Relaxed structures: P63/mmc NiAs(10-10) on Pbcn W2C(010)

4 cells of NiAs(10-10) on 3 of W2C(010), with [0001] along [001]; the film is strained by +3.9% and −1.8% in the plane and −0.9% along its normal. The learned potential PET-MAD placed the film on the substrate, for up to three pairs of terminations. DFT then relaxed up to 6 Å on each side of the interface, with the rest of the substrate held and the rest of the film rigid, and the same atoms of each slab alone.

The interface (32 As, 24 C, 32 Ni and 48 W atoms), relaxed in r2SCAN+rVV10:
136
Lattice="0 5.1941 0 -14.1144 0 0 0 0 38.4" pbc="T T F"
C -11.766 1.294 7.431
C -7.061 1.294 7.431
C -2.356 1.294 7.431
W -10.509 2.858 7.772
W -5.804 2.858 7.772
W -1.1 2.858 7.772
W -13.016 4.918 7.774
W -8.311 4.918 7.774
W -3.607 4.918 7.774
W -10.494 0.4 8.995
W -5.789 0.4 8.995
W -1.085 0.4 8.995
W -13.027 2.187 8.996
W -8.322 2.187 8.996
W -3.617 2.187 8.996
C -11.76 3.89 9.004
C -7.056 3.89 9.004
C -2.351 3.89 9.004
C -9.409 1.295 10.585
C -4.705 1.295 10.585
C 0 1.295 10.585
W -10.627 3.035 10.59
W -5.922 3.035 10.59
W -1.218 3.035 10.59
W -12.899 4.747 10.587
W -8.194 4.747 10.587
W -3.489 4.747 10.587
W -10.626 0.425 12.065
W -5.921 0.425 12.065
W -1.216 0.425 12.065
W -12.9 2.166 12.065
W -8.195 2.166 12.065
W -3.49 2.166 12.065
C -9.409 3.893 12.061
C -4.705 3.893 12.061
C 0 3.893 12.061
C -11.762 1.299 13.62
C -7.054 1.291 13.623
C -2.354 1.298 13.621
W -10.551 3.035 13.611
W -5.843 3.021 13.61
W -1.147 3.033 13.609
W -12.974 4.76 13.61
W -8.265 4.752 13.61
W -3.561 4.76 13.607
W -10.532 0.449 15.072
W -5.828 0.433 15.088
W -1.135 0.444 15.081
W -3.583 2.149 15.082
W -12.992 2.156 15.071
W -8.274 2.153 15.082
C -11.763 3.901 15.097
C -7.058 3.89 15.105
C -2.356 3.897 15.108
W -10.628 3.031 16.635
W -5.925 3.008 16.626
W -12.884 4.792 16.639
C -9.39 1.305 16.7
C -4.727 1.268 16.718
C -0.026 1.304 16.701
W -1.233 3.05 16.659
W -8.155 4.766 16.667
W -3.469 4.755 16.662
W -12.885 2.364 17.928
W -5.917 0.236 18.016
W -10.626 0.268 17.952
W -1.196 0.306 18.049
W -8.196 2.332 18.02
W -3.459 2.282 17.952
C -9.394 3.905 18.233
C -0.007 3.926 18.231
C -4.686 3.857 18.29
As -6.558 1.662 19.963
As -9.883 1.333 20.081
As -2.664 1.386 20.075
As -13.534 1.489 20.123
Ni -4.806 3.314 20.178
Ni -4.7 0.504 20.839
Ni -1.01 0.007 20.906
Ni -8.3 2.832 20.929
Ni -11.793 0.158 21.005
Ni -11.586 2.725 20.987
Ni -8.101 0.248 21.286
Ni -1.169 2.667 21.362
As -2.981 4.101 21.804
As -13.417 3.948 21.923
As -6.351 4.031 21.871
As -9.958 4.146 21.919
As -4.629 1.459 22.949
As -11.693 1.467 23
As -8.154 1.685 23.044
As -1.121 1.166 23.056
Ni -2.811 2.731 23.877
Ni -13.381 0.108 24.03
Ni -2.956 0.114 24.035
Ni -9.87 0.192 23.987
Ni -6.45 0.184 23.952
Ni -13.544 2.71 23.978
Ni -9.985 2.792 24.029
Ni -6.321 2.789 23.992
As -11.694 4.045 25.02
As -8.165 4.045 25.02
As -4.636 4.045 25.02
As -1.108 4.045 25.02
As -13.457 1.448 26.036
As -9.929 1.448 26.036
As -6.4 1.448 26.036
As -2.872 1.448 26.036
Ni -11.693 0.161 27.062
Ni -8.165 0.161 27.062
Ni -4.636 0.161 27.062
Ni -1.107 0.161 27.062
Ni -11.694 2.736 27.063
Ni -8.165 2.736 27.063
Ni -4.637 2.736 27.063
Ni -1.108 2.736 27.063
As -13.458 4.045 28.011
As -9.929 4.045 28.011
As -6.401 4.045 28.011
As -2.872 4.045 28.011
As -11.695 1.446 29.201
As -8.166 1.446 29.201
As -4.638 1.446 29.201
As -1.109 1.446 29.201
Ni -13.458 0.088 29.973
Ni -9.929 0.088 29.973
Ni -6.401 0.088 29.973
Ni -2.872 0.088 29.973
Ni -13.461 2.801 29.97
Ni -9.932 2.801 29.97
Ni -6.404 2.801 29.97
Ni -2.875 2.801 29.97
As -11.694 4.041 31.047
As -8.165 4.041 31.047
As -4.637 4.041 31.047
As -1.108 4.041 31.047

The strained slab of P63/mmc NiAs(10-10) alone (32 As and 32 Ni atoms), relaxed in r2SCAN+rVV10:
64
Lattice="0 5.1941 0 -14.1144 0 0 0 0 25.6" pbc="T T F"
As -13.428 1.135 7.263
As -6.372 1.136 7.263
As -9.901 1.764 7.263
As -2.844 1.764 7.263
Ni -11.373 0.215 8.355
Ni -8.428 0.215 8.355
Ni -4.316 0.214 8.353
Ni -1.371 0.215 8.353
Ni -11.957 2.684 8.355
Ni -7.844 2.684 8.354
Ni -4.9 2.684 8.355
Ni -0.786 2.684 8.354
As -9.901 3.75 9.089
As -2.843 3.75 9.088
As -13.429 4.343 9.088
As -6.372 4.343 9.088
As -4.606 1.448 10.321
As -1.078 1.45 10.321
As -11.664 1.45 10.321
As -8.135 1.451 10.321
Ni -13.428 0.149 11.309
Ni -9.899 0.141 11.257
Ni -6.371 0.149 11.309
Ni -2.842 0.142 11.261
Ni -13.428 2.759 11.259
Ni -9.899 2.751 11.31
Ni -6.37 2.758 11.259
Ni -2.842 2.751 11.308
As -11.664 4.047 12.294
As -8.135 4.047 12.294
As -4.606 4.047 12.294
As -1.078 4.047 12.294
As -13.428 1.45 13.309
As -9.899 1.45 13.309
As -6.37 1.45 13.309
As -2.842 1.45 13.309
Ni -11.663 0.163 14.336
Ni -8.135 0.163 14.336
Ni -4.606 0.163 14.336
Ni -1.077 0.163 14.336
Ni -11.664 2.738 14.336
Ni -8.136 2.738 14.336
Ni -4.607 2.738 14.336
Ni -1.078 2.738 14.336
As -13.428 4.047 15.285
As -9.899 4.047 15.285
As -6.37 4.047 15.285
As -2.842 4.047 15.285
As -11.665 1.448 16.475
As -8.136 1.448 16.475
As -4.608 1.448 16.475
As -1.079 1.448 16.475
Ni -13.428 0.09 17.247
Ni -9.899 0.09 17.247
Ni -6.371 0.09 17.247
Ni -2.842 0.09 17.247
Ni -13.431 2.803 17.243
Ni -9.902 2.803 17.243
Ni -6.374 2.803 17.243
Ni -2.845 2.803 17.243
As -11.664 4.043 18.32
As -8.135 4.043 18.32
As -4.607 4.043 18.32
As -1.078 4.043 18.32

The interface (32 As, 24 C, 32 Ni and 48 W atoms), relaxed in r2SCAN+rVV10:
136
Lattice="0 5.1941 0 -14.1144 0 0 0 0 38.4" pbc="T T F"
C -11.767 3.896 7.402
C -7.062 3.896 7.402
C -2.357 3.896 7.402
W -10.771 0.396 7.689
W -6.066 0.396 7.689
W -1.361 0.396 7.689
W -12.745 2.192 7.692
W -8.04 2.192 7.692
W -3.335 2.192 7.692
C -9.411 1.294 9.029
C -4.706 1.294 9.029
C -0.001 1.294 9.029
W -10.602 3.009 9.036
W -5.897 3.009 9.036
W -1.192 3.009 9.036
W -12.921 4.775 9.038
W -8.216 4.775 9.038
W -3.511 4.775 9.038
C -9.41 3.893 10.545
C -4.705 3.893 10.545
C 0 3.893 10.545
W -10.614 0.425 10.559
W -5.91 0.425 10.559
W -1.205 0.425 10.559
W -12.911 2.167 10.556
W -8.207 2.167 10.556
W -3.502 2.167 10.556
C -11.762 1.299 12.096
C -7.057 1.299 12.096
C -2.352 1.299 12.096
W -10.549 3.02 12.07
W -5.844 3.02 12.07
W -1.139 3.02 12.07
W -12.976 4.77 12.072
W -8.271 4.77 12.072
W -3.566 4.77 12.072
W -10.565 0.404 13.573
W -5.855 0.41 13.585
W -1.153 0.414 13.581
W -12.969 2.173 13.585
W -8.259 2.179 13.575
W -3.552 2.174 13.584
C -11.781 3.896 13.553
C -7.049 3.886 13.556
C -2.354 3.892 13.565
C -9.418 1.284 15.08
C -4.707 1.293 15.098
C -0.006 1.287 15.097
W -10.619 3.008 15.076
W -5.917 3.007 15.132
W -1.212 3.017 15.125
W -12.914 4.763 15.141
W -8.209 4.764 15.094
W -3.488 4.768 15.13
W -10.605 0.392 16.584
W -5.89 0.413 16.608
W -1.202 0.403 16.579
W -12.934 2.15 16.598
W -8.233 2.172 16.564
W -3.509 2.169 16.576
C -9.414 3.88 16.631
C -14.112 3.889 16.688
C -4.693 3.891 16.664
W -10.734 2.929 17.961
W -8.115 4.827 17.992
W -6.001 3.003 18.055
W -1.335 3.03 18.069
W -12.802 4.725 18.117
W -3.397 4.793 18.095
C -11.79 1.232 18.198
C -7.065 1.312 18.177
C -2.327 1.291 18.249
As -4.288 3.218 19.929
As -0.101 3.697 20.088
As -7.581 3.78 20.15
Ni -2.518 1.442 20.169
As -11.129 3.629 20.247
Ni -2.3 4.069 20.44
Ni -12.73 5.186 20.98
Ni -6.03 2.288 21.081
Ni -9.17 2.369 21.147
Ni -9.43 4.969 21.112
Ni -5.718 4.851 21.204
Ni -12.858 2.482 21.516
As -0.616 1.098 21.84
As -4.015 1.059 21.932
As -7.574 0.884 22.003
As -11.019 1.185 22.025
As -2.248 3.729 22.836
As -5.764 3.541 23.084
As -9.323 3.667 23.1
As -12.869 4.044 23.129
Ni -0.422 2.459 23.894
Ni -3.941 2.388 23.996
Ni -11.202 2.466 24.034
Ni -4.026 4.977 23.989
Ni -0.616 5.07 24.038
Ni -7.579 2.365 24.07
Ni -7.52 4.961 24.08
Ni -10.992 5.057 24.102
As -12.846 1.128 25.067
As -9.318 1.128 25.067
As -5.789 1.128 25.067
As -2.26 1.128 25.067
As -11.082 3.725 26.083
As -7.553 3.725 26.083
As -4.024 3.725 26.083
As -0.496 3.725 26.083
Ni -12.846 2.438 27.109
Ni -9.317 2.438 27.109
Ni -5.789 2.438 27.109
Ni -2.26 2.438 27.109
Ni -12.847 5.013 27.11
Ni -9.318 5.013 27.11
Ni -5.79 5.013 27.11
Ni -2.261 5.013 27.11
As -11.082 1.129 28.058
As -7.553 1.129 28.058
As -4.025 1.129 28.058
As -0.496 1.129 28.058
As -12.848 3.724 29.248
As -9.319 3.724 29.248
As -5.79 3.724 29.248
As -2.262 3.724 29.248
Ni -11.082 2.365 30.02
Ni -7.553 2.365 30.02
Ni -4.025 2.365 30.02
Ni -0.496 2.365 30.02
Ni -11.085 5.078 30.017
Ni -7.556 5.078 30.017
Ni -4.028 5.078 30.017
Ni -0.499 5.078 30.017
As -12.847 1.124 31.094
As -9.318 1.124 31.094
As -5.79 1.124 31.094
As -2.261 1.124 31.094
